Relaxed structures: P-3m1 SiTe2(10-10) on Fm-3m PbSe(111)

4 cells of SiTe2(10-10) on 6 of PbSe(111), with [1-21-3] along [11-2]; the film is strained by −0.6% and −3.9% in the plane and +0.9% along its normal. The learned potential PET-MAD placed the film on the substrate, for up to three pairs of terminations. DFT then relaxed up to 6 Å on each side of the interface, with the rest of the substrate held and the rest of the film rigid, and the same atoms of each slab alone.

The interface (42 Pb, 42 Se, 16 Si and 32 Te atoms), relaxed in r2SCAN+rVV10:
132
Lattice="-6.5178 -3.763 0 6.5178 -11.2891 0 0 0 53.76" pbc="T T F"
Pb 2.068 -8.842 7.373
Pb -0.104 -5.079 7.373
Pb -2.277 -1.316 7.373
Se 4.255 -10.086 8.749
Se 2.083 -6.323 8.749
Se -0.09 -2.56 8.749
Se 2.237 -13.753 8.868
Se 0.064 -9.99 8.868
Se -2.109 -6.227 8.868
Pb 2.114 -11.316 10.548
Pb -0.058 -7.553 10.548
Pb -2.231 -3.79 10.548
Pb 4.334 -7.538 10.685
Pb 2.162 -3.776 10.685
Pb -0.011 -0.013 10.685
Se -0.051 -12.574 12.374
Se 4.399 -12.51 12.441
Se -2.224 -8.81 12.374
Se 2.226 -8.747 12.441
Se -4.397 -5.048 12.374
Se 0.054 -4.984 12.441
Pb 0 -10.035 14.184
Pb 4.345 -10.035 14.184
Pb -2.173 -6.272 14.184
Pb 2.173 -6.272 14.184
Pb -4.345 -2.509 14.184
Pb 0 -2.509 14.184
Se 2.173 -11.289 15.957
Se 0 -7.526 15.957
Se 4.345 -7.526 15.957
Se -2.173 -3.763 15.957
Se 2.173 -3.763 15.957
Se 0 0 15.957
Pb 0 -12.543 17.731
Pb -2.173 -8.78 17.731
Pb 2.173 -8.78 17.731
Pb -4.345 -5.017 17.731
Pb 0 -5.017 17.731
Pb -2.173 -1.254 17.731
Se 0 -10.035 19.505
Se 4.345 -10.035 19.505
Se -2.173 -6.272 19.505
Se 2.173 -6.272 19.505
Se -4.345 -2.509 19.505
Se 0 -2.509 19.505
Pb 2.173 -11.289 21.279
Pb 0 -7.526 21.279
Pb 4.345 -7.526 21.279
Pb -2.173 -3.763 21.279
Pb 2.173 -3.763 21.279
Pb 0 0 21.279
Se 0 -12.543 23.053
Se -2.173 -8.78 23.053
Se 2.173 -8.78 23.053
Se -4.345 -5.017 23.053
Se 0 -5.017 23.053
Se -2.173 -1.254 23.053
Pb 0 -10.035 24.827
Pb 4.345 -10.035 24.827
Pb -2.173 -6.272 24.827
Pb 2.173 -6.272 24.827
Pb -4.345 -2.509 24.827
Pb 0 -2.509 24.827
Se 2.141 -11.316 26.538
Se -4.34 -7.524 26.543
Se -0.038 -7.54 26.527
Se -2.205 -3.78 26.51
Se 0.015 -15.014 26.568
Se -2.125 -11.289 26.593
Pb 0.018 -12.579 28.322
Pb -2.187 -8.75 28.311
Pb 2.227 -8.745 28.403
Pb -4.324 -5.016 28.371
Pb 0.044 -4.979 28.445
Pb -2.106 -1.256 28.455
Se 4.33 -10.068 30.025
Se 2.142 -6.294 30.049
Se -0.041 -9.962 30.094
Se -2.186 -6.258 30.084
Se -4.217 -2.551 30.118
Se -0.002 -2.497 30.093
Pb 2.204 -11.145 31.528
Pb 0.125 -7.52 31.589
Pb -2.023 -3.803 31.623
Te 2.649 -8.569 33.399
Te 1.228 -4.41 33.437
Te -5.015 -4.365 33.452
Te 4.042 -12.524 33.812
Te -0.065 -11.887 34.328
Si 1.899 -13.498 34.755
Si 1.039 -9.659 34.916
Te -0.968 -8.08 35.163
Si 0.544 -2.386 35.205
Si 0.43 -5.955 35.285
Te 5.517 -11.802 36.298
Te -1.182 -4.307 36.3
Te -4.243 -6.263 37.117
Te 2.214 -6.237 37.082
Te 2.22 -9.928 37.167
Te 2.353 -13.654 37.264
Si -5.8 -4.313 38.41
Si 0.67 -4.261 38.406
Si 0.726 -11.817 38.497
Si 0.731 -8.034 38.5
Te -0.92 -9.962 39.459
Te 5.598 -9.962 39.459
Te -0.92 -6.199 39.459
Te -0.92 -2.436 39.459
Te 2.3 -11.778 40.554
Te 2.3 -8.014 40.554
Te -4.217 -4.252 40.554
Te 2.3 -4.252 40.554
Si 0.755 -13.614 41.655
Si 0.755 -9.851 41.655
Si 0.755 -6.088 41.655
Si 0.755 -2.325 41.655
Te -1.055 -11.873 42.664
Te 5.463 -11.873 42.664
Te -1.055 -8.11 42.664
Te -1.055 -4.346 42.664
Te 2.244 -13.246 43.971
Te 2.244 -9.483 43.971
Te -4.274 -5.72 43.971
Te 2.244 -5.72 43.971
Si 0.002 -12.552 44.882
Si 0.002 -8.789 44.882
Si 0.002 -5.026 44.882
Si 0.002 -1.263 44.882
Te -0.707 -10.675 46.405
Te 5.81 -10.675 46.405
Te -0.707 -6.912 46.405
Te -0.707 -3.149 46.405

The strained slab of P-3m1 SiTe2(10-10) alone (16 Si and 32 Te atoms), relaxed in r2SCAN+rVV10:
48
Lattice="-6.5178 -3.763 0 6.5178 -11.2891 0 0 0 25.92" pbc="T T F"
Te 1.456 -11.253 6.532
Te -4.068 -3.812 6.539
Te -4.131 -7.594 6.601
Te 1.972 -7.544 6.643
Te 5.235 -10.084 7.698
Si 1.129 -13.392 7.85
Si -5.057 -5.663 7.912
Si 1.373 -5.578 8.1
Si 1.163 -9.389 8.183
Te -1.037 -1.622 8.29
Te -0.823 -4.672 8.977
Te -0.963 -8.569 9.146
Te 2.272 -13.594 10.113
Te 2.458 -9.878 10.309
Te -4.122 -6.078 10.264
Te 2.388 -6.151 10.366
Si 0.626 -8.086 11.339
Si 0.665 -4.296 11.347
Si 0.745 -11.804 11.494
Si -5.795 -4.301 11.48
Te -0.907 -9.971 12.457
Te 5.61 -9.971 12.457
Te -0.907 -6.208 12.457
Te -0.907 -2.445 12.457
Te 2.313 -11.787 13.553
Te 2.313 -8.024 13.553
Te -4.205 -4.261 13.553
Te 2.313 -4.261 13.553
Si 0.768 -13.623 14.653
Si 0.768 -9.86 14.653
Si 0.768 -6.097 14.653
Si 0.768 -2.334 14.653
Te -1.042 -11.882 15.663
Te 5.476 -11.882 15.663
Te -1.042 -8.118 15.663
Te -1.042 -4.356 15.663
Te 2.257 -13.255 16.97
Te 2.257 -9.492 16.97
Te -4.261 -5.729 16.97
Te 2.257 -5.729 16.97
Si 0.015 -12.561 17.881
Si 0.015 -8.798 17.881
Si 0.015 -5.035 17.881
Si 0.015 -1.272 17.881
Te -0.695 -10.684 19.403
Te 5.823 -10.684 19.403
Te -0.695 -6.921 19.403
Te -0.695 -3.158 19.403
